Relaxed crystal structures

KLiZnSe2 (I-4m2), relaxed in r2SCAN:
{"group": "I-4m2", "cell": {"a": 4.102, "c": 13.801}, "sites": [["K", "2a", 0, 0, 0], ["Li", "2c", 0, 0.5, 0.25], ["Zn", "2d", 0, 0.5, 0.75], ["Se", "4e", 0, 0, 0.355]]}

LiZnI5 (C2), relaxed in r2SCAN:
{"group": "I2", "cell": {"a": 7.646, "b": 13.971, "c": 5.905, "beta": 92.34}, "sites": [["Zn", "2a", 0, 0, 0], ["Li", "2b", 0.5, 0.9385, 0], ["I", "2b", 0.5, 0.1362, 0], ["I", "4c", 0.167, 0.1245, 0.7332], ["I", "4c", 0.2185, 0.8936, 0.2305]]}

LiZnI5 (P2), relaxed in r2SCAN:
{"group": "P2", "cell": {"a": 5.759, "b": 6.716, "c": 7.935, "beta": 86.57}, "sites": [["Zn", "1a", 0, 0, 0], ["Li", "1c", 0.5, 0.5997, 0], ["I", "1b", 0, 0.2801, 0.5], ["I", "2e", 0.264, 0.2574, 0.1733], ["I", "2e", 0.759, 0.7947, 0.2182]]}

LiZnI5 (Cm), relaxed in r2SCAN:
{"group": "Cm", "cell": {"a": 20.098, "b": 4.347, "c": 7.009, "beta": 90.94}, "sites": [["Zn", "2a", 0.0658, 0, 0.893], ["Li", "2a", 0.4836, 0, 0.4314], ["I", "2a", 0.4938, 0, 0.0006], ["I", "2a", 0.0624, 0, 0.5215], ["I", "2a", 0.1808, 0, 0.051], ["I", "2a", 0.2712, 0, 0.7054], ["I", "2a", 0.3506, 0, 0.3735]]}

LiZnI5 (P1), relaxed in r2SCAN:
{"group": "P1", "cell": {"a": 4.237, "b": 6.94, "c": 9.576, "alpha": 90.44, "beta": 79.53, "gamma": 89.03}, "sites": [["Li", "1a", 0, 0, 0], ["Zn", "1a", 0.6027, 0.5487, 0.7924], ["I", "1a", 0.4125, 0.0537, 0.2137], ["I", "1a", 0.5441, 0.7186, 0.3749], ["I", "1a", 0.6976, 0.3855, 0.5448], ["I", "1a", 0.5989, 0.9191, 0.7907], ["I", "1a", 1.0405, 0.4349, 0.9489]]}

LiZnI7 (P1), relaxed in r2SCAN:
{"group": "P1", "cell": {"a": 4.298, "b": 8.018, "c": 11.638, "alpha": 70.87, "beta": 82.4, "gamma": 91.93}, "sites": [["Li", "1a", 0.11, 0.245, 0.754], ["Zn", "1a", 0.4296, -0.0372, 0.1433], ["I", "1a", -0.0305, -0.0627, 0.0068], ["I", "1a", 0.447, 0.2685, 0.1714], ["I", "1a", 0.5642, 0.1523, 0.4332], ["I", "1a", 0.638, 0.0413, 0.6881], ["I", "1a", 0.2417, 0.6755, 0.3256], ["I", "1a", 0.4293, 0.5859, 0.5806], ["I", "1a", 0.5688, 0.4593, 0.8279]]}

LiZnI6Br (P1), relaxed in r2SCAN:
{"group": "P1", "cell": {"a": 4.22, "b": 8.117, "c": 11.536, "alpha": 70.52, "beta": 85.59, "gamma": 101.95}, "sites": [["Li", "1a", 0.1, 0.232, 0.765], ["Zn", "1a", 0.393, 0.9792, 0.1267], ["Br", "1a", 0.9248, 0.978, -0.0004], ["I", "1a", 0.4763, 0.278, 0.1633], ["I", "1a", 0.5154, 0.1457, 0.4379], ["I", "1a", 0.5273, 0.0191, 0.6991], ["I", "1a", 0.3025, 0.6656, 0.294], ["I", "1a", -0.0225, 0.5872, 0.5573], ["I", "1a", 0.6774, 0.4695, 0.8112]]}
